Relaxed crystal structures

Ba2Ta6O15(TeO3)2 (C2/m), relaxed in r2SCAN:
{"group": "C2/m", "cell": {"a": 16.751, "b": 5.694, "c": 9.613, "beta": 96.77}, "sites": [["Ba", "4i", 0.1372, 0, 0.5283], ["Ta", "4i", 0.0996, 0, 0.9192], ["Ta", "4i", 0.3236, 0, 0.8264], ["Ta", "4i", 0.4793, 0, 0.3355], ["Te", "4i", 0.2748, 0, 0.2481], ["O", "2a", 0, 0, 0], ["O", "4h", 0, 0.2791, 0.5], ["O", "4i", 0.2093, 0, 0.8479], ["O", "4i", 0.358, 0, 0.3975], ["O", "4i", 0.4181, 0, 0.721], ["O", "8j", 0.066, 0.2412, 0.7792], ["O", "8j", 0.1454, 0.2487, 0.0536], ["O", "8j", 0.218, 0.2404, 0.3307]]}
